Relaxed surfaces of MnTiPt2 (I4/mmm)

Miller indices refer to the conventional cell with roughly a = 4.0 Å, c = 7.4 Å. A slab's termination, or an adsorbate's site, needn't be the most stable one. Unless it was free, the lattice is the bulk crystal's, which may come from another functional.

A (112) slab (10 Mn, 20 Pt and 10 Ti atoms), relaxed in r2SCAN:
40
Lattice="5.6565 0 0 0 9.4009 0 0 0 23.736" pbc="T T F"
Mn 0 4.33 7.183
Mn 0 9.031 7.183
Pt 1.398 1.967 7.372
Pt 4.259 1.967 7.372
Pt 1.398 6.668 7.372
Pt 4.259 6.668 7.372
Ti 2.828 4.34 7.479
Ti 2.828 9.041 7.479
Ti 0 1.731 9.533
Ti 0 6.431 9.533
Mn 2.828 1.787 9.593
Pt 1.394 4.111 9.616
Pt 4.262 4.111 9.616
Mn 2.828 6.487 9.593
Pt 1.394 8.811 9.616
Pt 4.262 8.811 9.616
Mn 0 0 11.868
Ti 2.828 0 11.868
Pt 1.404 2.35 11.868
Pt 4.252 2.35 11.868
Mn 0 4.7 11.868
Ti 2.828 4.7 11.868
Pt 1.404 7.051 11.868
Pt 4.252 7.051 11.868
Pt 1.394 0.59 14.12
Pt 4.262 0.59 14.12
Mn 2.828 2.914 14.143
Pt 1.394 5.29 14.12
Pt 4.262 5.29 14.12
Mn 2.828 7.614 14.143
Ti 0 2.97 14.203
Ti 0 7.67 14.203
Ti 2.828 0.36 16.257
Ti 2.828 5.061 16.257
Pt 1.398 2.733 16.364
Pt 4.259 2.733 16.364
Pt 1.398 7.433 16.364
Pt 4.259 7.433 16.364
Mn 0 0.37 16.553
Mn 0 5.071 16.553

A (213) slab (16 Mn, 32 Pt and 16 Ti atoms), relaxed in r2SCAN:
64
Lattice="8.9437 0 0 -1.7887 9.2292 0 0 0 26.3424" pbc="T T F"
Mn 6.279 7.101 7.378
Pt -0.721 5.266 7.837
Pt 0.128 0.376 7.859
Ti 0.869 3.121 8.093
Ti 0.045 7.754 8.231
Pt 2.774 1.188 8.5
Pt 1.935 5.75 8.542
Mn 3.698 3.791 8.605
Mn 2.788 8.405 8.631
Pt 5.4 1.766 9.216
Pt 4.544 6.431 9.239
Ti 6.326 4.503 9.405
Ti 5.406 9.113 9.493
Pt 8.043 2.511 9.752
Pt 7.172 7.112 9.985
Mn 0.914 0.514 10.305
Mn 0.016 5.086 10.265
Pt 1.82 3.12 10.528
Pt 0.926 7.717 10.676
Ti 3.64 1.038 10.924
Ti 2.699 5.656 10.966
Pt 4.475 3.657 11.3
Pt 3.579 8.242 11.356
Mn 6.343 1.597 11.693
Mn 5.364 6.202 11.78
Pt 7.139 4.187 12.031
Pt 6.259 8.772 12.096
Ti 0.014 2.148 12.385
Ti -0.867 6.754 12.501
Pt 0.902 4.746 12.785
Pt 1.795 0.051 12.857
Mn 2.625 2.657 13.101
Mn 1.847 7.288 13.241
Pt 4.466 0.665 13.486
Pt 3.57 5.199 13.557
Ti 5.339 3.191 13.842
Ti 4.458 7.797 13.957
Pt 7.156 1.174 14.246
Pt 6.277 5.758 14.312
Mn 8.051 3.743 14.562
Mn 7.073 8.349 14.65
Pt 0.893 1.704 14.986
Pt -0.003 6.289 15.042
Ti 1.773 4.29 15.376
Ti 0.831 8.908 15.418
Pt 3.545 2.228 15.666
Pt 2.652 6.826 15.814
Mn 5.346 0.203 16.038
Mn 4.456 4.86 16.077
Pt 6.244 2.834 16.357
Pt 5.372 7.435 16.59
Ti 8.01 0.832 16.85
Ti 7.09 5.443 16.937
Pt -0.072 3.514 17.104
Pt -0.928 8.179 17.126
Mn 1.684 1.54 17.712
Mn 0.773 6.155 17.737
Pt 2.537 4.196 17.8
Pt 1.698 8.757 17.842
Ti 4.427 2.192 18.111
Ti 3.602 6.825 18.249
Pt 6.133 0.341 18.484
Pt 5.193 4.68 18.505
Mn 7.136 2.845 18.964

A (102) slab (8 Mn, 16 Pt and 8 Ti atoms), relaxed in r2SCAN:
32
Lattice="3.9997 0 0 0 10.9715 0 0 0 24.2808" pbc="T T F"
Mn 2 1.378 7.239
Ti 2 6.826 7.52
Pt 2 4.103 7.58
Pt 2 9.69 7.579
Pt 0 7.895 8.613
Pt 0 2.402 8.679
Mn 0 5.223 8.664
Ti 0 10.727 8.678
Ti 2 3.701 10.06
Pt 2 6.473 10.112
Mn 2 9.189 10.123
Pt 2 1.017 10.164
Pt 0 4.947 11.435
Pt 0 10.437 11.415
Mn 0 2.239 11.45
Ti 0 7.719 11.459
Ti 2 0.755 12.823
Pt 2 3.526 12.846
Mn 2 6.236 12.83
Pt 2 9.01 12.868
Pt 0 7.457 14.118
Pt 0 2 14.169
Ti 0 4.773 14.221
Mn 0 10.256 14.159
Mn 2 3.25 15.618
Pt 2 6.071 15.601
Ti 2 8.717 15.605
Pt 2 0.579 15.668
Pt 0 4.37 16.701
Pt 0 9.754 16.704
Ti 0 1.646 16.761
Mn 0 7.094 17.042

A (100) slab (6 Mn, 12 Pt and 6 Ti atoms), relaxed in r2SCAN:
24
Lattice="3.9997 0 0 0 7.5088 0 0 0 24.6994" pbc="T T F"
Mn 2 3.754 7.016
Ti 2 0 7.388
Pt 0 1.879 7.438
Pt 0 5.63 7.438
Ti 0 3.754 9.24
Mn 0 0 9.292
Pt 2 1.906 9.377
Pt 2 5.602 9.377
Ti 2 0 11.314
Mn 2 3.754 11.345
Pt 0 1.865 11.356
Pt 0 5.644 11.356
Pt 2 1.889 13.343
Pt 2 5.62 13.343
Mn 0 0 13.355
Ti 0 3.754 13.384
Pt 0 1.848 15.322
Pt 0 5.66 15.322
Mn 2 3.754 15.406
Ti 2 0 15.46
Pt 2 1.876 17.261
Ti 0 3.754 17.311
Pt 2 5.632 17.261
Mn 0 0 17.682
